Relaxed structures from a DFT study of Al(CH3)2F adsorbed on Al-terminated Al3Ti(110)

They can include metastable forms and reference structures, such as a clean host or a free molecule. Learned potentials proposed many of the starting structures, and made any amorphous part.

A slab (Al67C2FH6Ti18), relaxed in rev-vdW-DF2 with the first 48 atoms held:
94
Lattice="10.842 0 0 -2.7105 12.9145 0 0 0 25" pbc="T T F"
Al 1.355 2.152 6
Al 4.066 2.152 6
Al 6.776 2.152 6
Al 9.487 2.152 6
Al -1.355 6.457 6
Al 1.355 6.457 6
Al 4.066 6.457 6
Al 6.776 6.457 6
Al -1.355 10.762 6
Al 1.355 10.762 6
Al 4.066 10.762 6
Al 6.776 10.762 6
Al 0 0 7.355
Ti 2.711 0 7.355
Al 5.421 0 7.355
Ti 8.132 0 7.355
Ti 0 4.305 7.355
Al 2.71 4.305 7.355
Ti 5.421 4.305 7.355
Al 8.132 4.305 7.355
Al 0 8.61 7.355
Ti 2.711 8.61 7.355
Al 5.421 8.61 7.355
Ti 8.131 8.61 7.355
Al 1.355 2.152 8.71
Al 4.066 2.152 8.71
Al 6.776 2.152 8.71
Al 9.487 2.152 8.71
Al -1.355 6.457 8.71
Al 1.355 6.457 8.71
Al 4.066 6.457 8.71
Al 6.776 6.457 8.71
Al -1.355 10.762 8.71
Al 1.355 10.762 8.71
Al 4.066 10.762 8.71
Al 6.776 10.762 8.71
Ti 0 0 10.066
Al 2.711 0 10.066
Ti 5.421 0 10.066
Al 8.132 0 10.066
Al 0 4.305 10.066
Ti 2.71 4.305 10.066
Al 5.421 4.305 10.066
Ti 8.132 4.305 10.066
Ti 0 8.61 10.066
Al 2.711 8.61 10.066
Ti 5.421 8.61 10.066
Al 8.131 8.61 10.066
Al 1.349 2.147 11.408
Al 4.06 2.157 11.412
Al 6.773 2.156 11.414
Al 9.48 2.151 11.412
Al -1.351 6.454 11.373
Al 1.361 6.452 11.403
Al 4.071 6.457 11.39
Al 6.783 6.462 11.441
Al -1.35 10.762 11.378
Al 1.36 10.768 11.406
Al 4.069 10.762 11.366
Al 6.785 10.754 11.458
Ti 2.707 0 12.78
Ti -0.003 4.302 12.781
Ti 5.415 4.329 12.804
Ti 2.719 8.609 12.767
Ti 8.172 8.608 12.754
Ti 5.411 12.895 12.789
Al 0.036 8.611 12.911
Al 5.436 8.618 12.909
Al 5.412 0.023 12.958
Al 2.703 4.294 12.96
Al 8.123 4.337 13.016
Al 8.117 12.862 13.022
Al -1.321 6.474 13.981
Al 4.037 6.452 14.028
Al -1.308 10.753 13.99
Al 4.028 10.773 13.986
Al 1.346 2.15 14.058
Al 9.477 2.135 14.062
Al 4.065 2.159 14.069
Al 6.778 2.155 14.069
Al 1.357 6.461 14.055
Al 1.358 10.756 14.059
Al 6.744 6.503 14.2
Al 6.759 10.691 14.284
Al 8.086 8.655 15.509
F 6.876 7.287 15.928
C 6.553 10.353 16.351
H 5.546 9.941 16.521
H 6.533 11.422 16.627
H -0.546 8.125 16.764
C -1.466 8.683 17.006
H 7.208 9.914 17.127
H -1.161 9.707 17.276
H 8.938 8.219 17.906

A slab (Al67C2FH6Ti18), relaxed in rev-vdW-DF2 with the first 48 atoms held:
94
Lattice="10.842 0 0 -2.7105 12.9145 0 0 0 25" pbc="T T F"
Al 1.355 2.152 6
Al 4.066 2.152 6
Al 6.776 2.152 6
Al 9.487 2.152 6
Al -1.355 6.457 6
Al 1.355 6.457 6
Al 4.066 6.457 6
Al 6.776 6.457 6
Al -1.355 10.762 6
Al 1.355 10.762 6
Al 4.066 10.762 6
Al 6.776 10.762 6
Al 0 0 7.355
Ti 2.711 0 7.355
Al 5.421 0 7.355
Ti 8.132 0 7.355
Ti 0 4.305 7.355
Al 2.71 4.305 7.355
Ti 5.421 4.305 7.355
Al 8.132 4.305 7.355
Al 0 8.61 7.355
Ti 2.711 8.61 7.355
Al 5.421 8.61 7.355
Ti 8.131 8.61 7.355
Al 1.355 2.152 8.71
Al 4.066 2.152 8.71
Al 6.776 2.152 8.71
Al 9.487 2.152 8.71
Al -1.355 6.457 8.71
Al 1.355 6.457 8.71
Al 4.066 6.457 8.71
Al 6.776 6.457 8.71
Al -1.355 10.762 8.71
Al 1.355 10.762 8.71
Al 4.066 10.762 8.71
Al 6.776 10.762 8.71
Ti 0 0 10.066
Al 2.711 0 10.066
Ti 5.421 0 10.066
Al 8.132 0 10.066
Al 0 4.305 10.066
Ti 2.71 4.305 10.066
Al 5.421 4.305 10.066
Ti 8.132 4.305 10.066
Ti 0 8.61 10.066
Al 2.711 8.61 10.066
Ti 5.421 8.61 10.066
Al 8.131 8.61 10.066
Al 9.478 2.149 11.439
Al 1.347 2.153 11.391
Al 4.059 2.159 11.402
Al 6.771 2.153 11.373
Al -1.35 6.454 11.411
Al 1.362 6.455 11.411
Al 4.072 6.466 11.404
Al 6.784 6.458 11.405
Al -1.354 10.764 11.362
Al 1.355 10.759 11.407
Al 4.065 10.762 11.371
Al 6.771 10.764 11.489
Ti 2.701 0.006 12.77
Ti 8.089 0.004 12.782
Ti 0.01 4.292 12.796
Ti 5.423 4.318 12.777
Ti 2.714 8.613 12.777
Ti 8.153 8.612 12.761
Al 5.38 0.004 12.91
Al 2.72 4.322 12.957
Al 8.145 4.288 12.995
Al 0.012 8.591 12.96
Al 5.439 8.665 12.979
Al 8.11 12.902 12.96
Al 1.388 2.167 14.027
Al 6.72 2.183 13.97
Al -1.321 10.761 13.983
Al 4.017 10.774 13.985
Al 4.057 2.157 14.057
Al -1.352 6.459 14.066
Al 1.361 6.457 14.068
Al 4.077 6.468 14.055
Al 6.79 6.487 14.057
Al 1.349 10.767 14.06
Al 9.544 2.167 14.186
Al 6.785 10.757 14.354
Al 8.014 0.162 15.459
F 9.317 1.457 15.914
C 6.895 10.537 16.367
H 7.527 9.65 16.539
H 5.924 10.352 16.851
H 7.38 11.383 16.883
H 3.687 11.943 17.154
C 4.39 12.79 17.175
H 6.527 0.777 17.448
H 5.12 12.606 17.979

A slab (Al67C2FH6Ti18), relaxed in rev-vdW-DF2 with the first 48 atoms held:
94
Lattice="10.842 0 0 -2.7105 12.9145 0 0 0 25" pbc="T T F"
Al 1.355 2.152 6
Al 4.066 2.152 6
Al 6.776 2.152 6
Al 9.487 2.152 6
Al -1.355 6.457 6
Al 1.355 6.457 6
Al 4.066 6.457 6
Al 6.776 6.457 6
Al -1.355 10.762 6
Al 1.355 10.762 6
Al 4.066 10.762 6
Al 6.776 10.762 6
Al 0 0 7.355
Ti 2.711 0 7.355
Al 5.421 0 7.355
Ti 8.132 0 7.355
Ti 0 4.305 7.355
Al 2.71 4.305 7.355
Ti 5.421 4.305 7.355
Al 8.132 4.305 7.355
Al 0 8.61 7.355
Ti 2.711 8.61 7.355
Al 5.421 8.61 7.355
Ti 8.131 8.61 7.355
Al 1.355 2.152 8.71
Al 4.066 2.152 8.71
Al 6.776 2.152 8.71
Al 9.487 2.152 8.71
Al -1.355 6.457 8.71
Al 1.355 6.457 8.71
Al 4.066 6.457 8.71
Al 6.776 6.457 8.71
Al -1.355 10.762 8.71
Al 1.355 10.762 8.71
Al 4.066 10.762 8.71
Al 6.776 10.762 8.71
Ti 0 0 10.066
Al 2.711 0 10.066
Ti 5.421 0 10.066
Al 8.132 0 10.066
Al 0 4.305 10.066
Ti 2.71 4.305 10.066
Al 5.421 4.305 10.066
Ti 8.132 4.305 10.066
Ti 0 8.61 10.066
Al 2.711 8.61 10.066
Ti 5.421 8.61 10.066
Al 8.131 8.61 10.066
Al 4.066 2.15 11.38
Al 6.772 2.15 11.367
Al 1.356 2.16 11.409
Al 9.486 2.16 11.433
Al -1.354 6.458 11.393
Al 1.354 6.457 11.397
Al 4.065 6.459 11.409
Al 6.778 6.459 11.408
Al -1.357 10.766 11.409
Al 1.352 10.756 11.408
Al 4.067 10.757 11.408
Al 6.775 10.765 11.408
Ti 2.719 0.008 12.777
Ti 8.122 0.006 12.764
Ti -0.002 4.294 12.8
Ti 5.422 4.305 12.767
Ti 2.711 8.603 12.79
Ti 8.13 8.616 12.789
Al 2.722 4.288 12.926
Al 8.122 4.276 12.947
Al 2.711 12.882 12.94
Al 0 0.073 13.008
Al 0 8.606 12.981
Al 5.421 8.615 12.973
Al 4.109 2.135 14.01
Al 6.741 2.138 13.985
Al 1.362 6.43 14.028
Al 9.472 6.446 14.022
Al 1.449 2.144 14.132
Al 4.068 6.451 14.064
Al 6.774 6.455 14.06
Al -1.353 10.779 14.06
Al 1.35 10.767 14.065
Al 4.07 10.769 14.064
Al 6.776 10.785 14.056
Al 9.42 2.134 14.212
Al -0.078 3.927 15.594
F 1.335 2.732 15.912
H 9.071 1.169 16.346
C 9.333 2.243 16.341
H 8.444 2.789 16.692
H 10.111 2.314 17.119
C -0.225 5.063 17.195
H 0.527 5.869 17.179
H 9.628 5.549 17.254
H -0.081 4.487 18.124

A slab (Al67C2FH6Ti18), relaxed in rev-vdW-DF2 with the first 48 atoms held:
94
Lattice="10.842 0 0 -2.7105 12.9145 0 0 0 25" pbc="T T F"
Al 1.355 2.152 6
Al 4.066 2.152 6
Al 6.776 2.152 6
Al 9.487 2.152 6
Al -1.355 6.457 6
Al 1.355 6.457 6
Al 4.066 6.457 6
Al 6.776 6.457 6
Al -1.355 10.762 6
Al 1.355 10.762 6
Al 4.066 10.762 6
Al 6.776 10.762 6
Al 0 0 7.355
Ti 2.711 0 7.355
Al 5.421 0 7.355
Ti 8.132 0 7.355
Ti 0 4.305 7.355
Al 2.71 4.305 7.355
Ti 5.421 4.305 7.355
Al 8.132 4.305 7.355
Al 0 8.61 7.355
Ti 2.711 8.61 7.355
Al 5.421 8.61 7.355
Ti 8.131 8.61 7.355
Al 1.355 2.152 8.71
Al 4.066 2.152 8.71
Al 6.776 2.152 8.71
Al 9.487 2.152 8.71
Al -1.355 6.457 8.71
Al 1.355 6.457 8.71
Al 4.066 6.457 8.71
Al 6.776 6.457 8.71
Al -1.355 10.762 8.71
Al 1.355 10.762 8.71
Al 4.066 10.762 8.71
Al 6.776 10.762 8.71
Ti 0 0 10.066
Al 2.711 0 10.066
Ti 5.421 0 10.066
Al 8.132 0 10.066
Al 0 4.305 10.066
Ti 2.71 4.305 10.066
Al 5.421 4.305 10.066
Ti 8.132 4.305 10.066
Ti 0 8.61 10.066
Al 2.711 8.61 10.066
Ti 5.421 8.61 10.066
Al 8.131 8.61 10.066
Al 9.479 2.148 11.44
Al 1.349 2.153 11.39
Al 4.06 2.158 11.403
Al 6.771 2.156 11.373
Al -1.352 6.454 11.414
Al 1.361 6.453 11.412
Al 4.072 6.463 11.407
Al 6.783 6.459 11.412
Al -1.359 10.763 11.365
Al 1.35 10.757 11.406
Al 4.06 10.762 11.377
Al 6.767 10.771 11.461
Ti 2.701 0.001 12.767
Ti 8.09 0.002 12.754
Ti 0.005 4.281 12.804
Ti 5.423 4.308 12.781
Ti 2.713 8.609 12.78
Ti 8.142 8.629 12.788
Al 5.384 -0.001 12.91
Al 8.116 12.906 12.91
Al 2.718 4.316 12.96
Al 8.14 4.274 13.016
Al 0.009 8.586 12.958
Al 5.436 8.664 13.022
Al 6.74 2.138 13.98
Al 1.383 2.157 14.029
Al -1.318 10.751 13.986
Al 4.018 10.77 13.99
Al 4.063 2.149 14.055
Al 1.356 6.451 14.069
Al 4.075 6.461 14.057
Al 6.785 6.476 14.062
Al 9.485 6.455 14.069
Al 1.352 10.768 14.059
Al 9.52 2.109 14.2
Al 6.792 10.833 14.291
Al 5.451 12.881 15.503
F 9.378 1.327 15.928
C 7.002 11.152 16.352
H 8.012 11.554 16.524
H 7.009 10.085 16.641
H 5.951 0.459 16.762
C 4.172 12.839 17.009
H 6.349 11.61 17.118
H 3.889 11.811 17.29
H 7.315 0.406 17.902

A slab (Al67C2FH6Ti18), relaxed in rev-vdW-DF2 with the first 48 atoms held:
94
Lattice="10.842 0 0 -2.7105 12.9145 0 0 0 25" pbc="T T F"
Al 1.355 2.152 6
Al 4.066 2.152 6
Al 6.776 2.152 6
Al 9.487 2.152 6
Al -1.355 6.457 6
Al 1.355 6.457 6
Al 4.066 6.457 6
Al 6.776 6.457 6
Al -1.355 10.762 6
Al 1.355 10.762 6
Al 4.066 10.762 6
Al 6.776 10.762 6
Al 0 0 7.355
Ti 2.711 0 7.355
Al 5.421 0 7.355
Ti 8.132 0 7.355
Ti 0 4.305 7.355
Al 2.71 4.305 7.355
Ti 5.421 4.305 7.355
Al 8.132 4.305 7.355
Al 0 8.61 7.355
Ti 2.711 8.61 7.355
Al 5.421 8.61 7.355
Ti 8.131 8.61 7.355
Al 1.355 2.152 8.71
Al 4.066 2.152 8.71
Al 6.776 2.152 8.71
Al 9.487 2.152 8.71
Al -1.355 6.457 8.71
Al 1.355 6.457 8.71
Al 4.066 6.457 8.71
Al 6.776 6.457 8.71
Al -1.355 10.762 8.71
Al 1.355 10.762 8.71
Al 4.066 10.762 8.71
Al 6.776 10.762 8.71
Ti 0 0 10.066
Al 2.711 0 10.066
Ti 5.421 0 10.066
Al 8.132 0 10.066
Al 0 4.305 10.066
Ti 2.71 4.305 10.066
Al 5.421 4.305 10.066
Ti 8.132 4.305 10.066
Ti 0 8.61 10.066
Al 2.711 8.61 10.066
Ti 5.421 8.61 10.066
Al 8.131 8.61 10.066
Al 9.484 2.145 11.409
Al 1.352 2.154 11.38
Al 4.058 2.153 11.357
Al 9.484 6.45 11.408
Al 1.349 6.46 11.41
Al 4.065 6.463 11.405
Al 6.773 6.457 11.404
Al -1.356 10.758 11.405
Al 1.359 10.762 11.41
Al 4.068 10.757 11.39
Al 6.774 10.764 11.4
Al 6.773 2.152 11.472
Ti 5.401 4.31 12.746
Ti 8.131 0.002 12.799
Ti 0.005 4.293 12.777
Ti 2.704 8.608 12.785
Ti 8.127 8.604 12.791
Ti -0.002 12.913 12.77
Al 0.012 0.023 12.911
Al 2.707 4.338 12.941
Al 5.415 0.034 12.972
Al 8.123 4.23 12.985
Al -0.007 8.603 12.972
Al 5.415 8.604 12.975
Al 1.397 2.173 14.011
Al 4.03 2.161 13.974
Al 4.029 10.744 14.012
Al 6.787 10.759 14.029
Al 9.578 2.17 14.14
Al 1.345 6.448 14.067
Al 4.067 6.448 14.061
Al 6.769 6.426 14.055
Al 9.481 6.436 14.057
Al -1.357 10.766 14.061
Al 1.343 10.764 14.061
Al 6.725 2.199 14.309
Al 8.286 0.123 15.482
F 9.531 1.467 15.89
C 6.593 2.513 16.317
H 6.096 3.493 16.398
H 5.949 1.774 16.822
H 7.543 2.578 16.867
H 4.059 11.891 17.227
C 5.082 12.3 17.235
H 5.757 11.474 17.517
H 7.848 0.15 18.025
